Relaxed structures: β-Al0.5In0.25Ga1.25O3/β-Al1.5In0.25Ga0.25O3 on β-Al0.5Ga1.5O3(−201)

Each layer is strained to the substrate's lattice, and an alloy is one ordered cell. In a superlattice, the layers' middles were held while the interfaces relaxed.

A superlattice of the two layers (Al24Ga18In6O72), relaxed in r2SCAN:
120
Lattice="14.5983 0 0 0 3.007 0 5.9145 0 28.088" pbc="T T T"
In 5.012 0 0.021
Al 2.159 1.504 0.022
O 10.618 1.504 0.933
O 12.892 0 0.983
O 3.087 0 1.067
O 8.293 0 1.243
O 5.724 1.504 1.247
O 0.787 1.504 1.27
Ga 14.53 0 1.858
Ga 7.424 1.504 1.853
Ga 10.881 1.504 2.775
Ga 3.369 0 2.923
O 10.038 0 3.401
O 2.519 1.504 3.536
O 14.82 0 3.721
O 7.297 1.504 3.704
O 12.481 1.504 3.662
O 4.971 0 3.832
Ga 13.102 0 4.715
Al 1.138 1.504 4.725
In 8.42 0 4.769
Al 5.604 1.504 4.774
O 1.745 0 5.74
O 14.086 1.504 5.711
O 6.515 0 5.824
O 11.646 0 6.006
O 4.226 1.504 6.011
O 9.096 1.504 6.019
Ga 3.376 0 6.608
Ga 10.792 1.504 6.627
Ga 14.312 1.504 7.551
Ga 6.802 0 7.682
O 13.452 0 8.15
O 5.947 1.504 8.291
O 15.908 1.504 8.43
O 3.652 0 8.474
O 10.714 1.504 8.473
O 8.4 0 8.593
In 11.843 0 9.515
Ga 16.534 0 9.476
Al 4.565 1.504 9.481
Al 9.031 1.504 9.538
O 5.17 0 10.501
O 2.915 1.504 10.469
O 9.938 0 10.569
O 15.067 0 10.761
O 7.65 1.504 10.764
O 12.507 1.504 10.771
Ga 6.804 0 11.367
Ga 14.205 1.504 11.362
Ga 3.168 1.504 12.309
Ga 10.223 0 12.419
O 16.895 0 12.901
O 9.373 1.504 13.018
O 7.102 0 13.233
O 4.767 1.504 13.191
O 14.101 1.504 13.208
O 11.803 0 13.36
Ga 5.418 0 14.234
In 15.236 0 14.227
Al 8.026 1.504 14.246
Al 12.428 1.504 14.301
O 8.677 0 15.228
O 13.345 0 15.349
O 6.4 1.504 15.262
O 15.938 1.504 15.446
O 3.928 0 15.475
O 11.017 1.504 15.518
Al 10.249 0 16.036
Ga 17.635 1.504 16.01
Al 6.59 1.504 17.047
Al 13.584 0 17.139
O 5.793 0 17.547
O 12.8 1.504 17.658
O 10.436 0 17.842
O 8.126 1.504 17.909
O 17.506 1.504 17.851
O 15.14 0 17.98
In 4.069 0 18.844
Al 8.821 0 18.845
Al 11.397 1.504 18.858
Al 15.821 1.504 18.91
O 12.063 0 19.835
O 9.765 1.504 19.847
O 16.753 0 19.953
O 4.803 1.504 20.041
O 7.408 0 20.078
O 14.414 1.504 20.135
Al 13.642 0 20.647
Ga 6.505 1.504 20.602
Al 9.996 1.504 21.636
Al 16.988 0 21.743
O 9.211 0 22.156
O 16.208 1.504 22.265
O 6.328 1.504 22.446
O 13.843 0 22.45
O 11.535 1.504 22.505
O 18.549 0 22.581
Al 12.227 0 23.447
In 7.484 0 23.461
Al 14.808 1.504 23.466
Al 19.232 1.504 23.509
O 15.475 0 24.437
O 13.175 1.504 24.454
O 5.568 0 24.571
O 10.82 0 24.681
O 8.227 1.504 24.653
O 17.827 1.504 24.744
Ga 9.928 1.504 25.228
Al 17.051 0 25.251
Al 13.382 1.504 26.243
Al 5.808 0 26.366
O 12.603 0 26.766
O 19.621 1.504 26.898
O 17.233 0 27.054
O 9.776 1.504 27.072
O 14.916 1.504 27.108
O 7.382 0 27.182
Al 15.588 0 28.052
Al 18.188 1.504 28.063
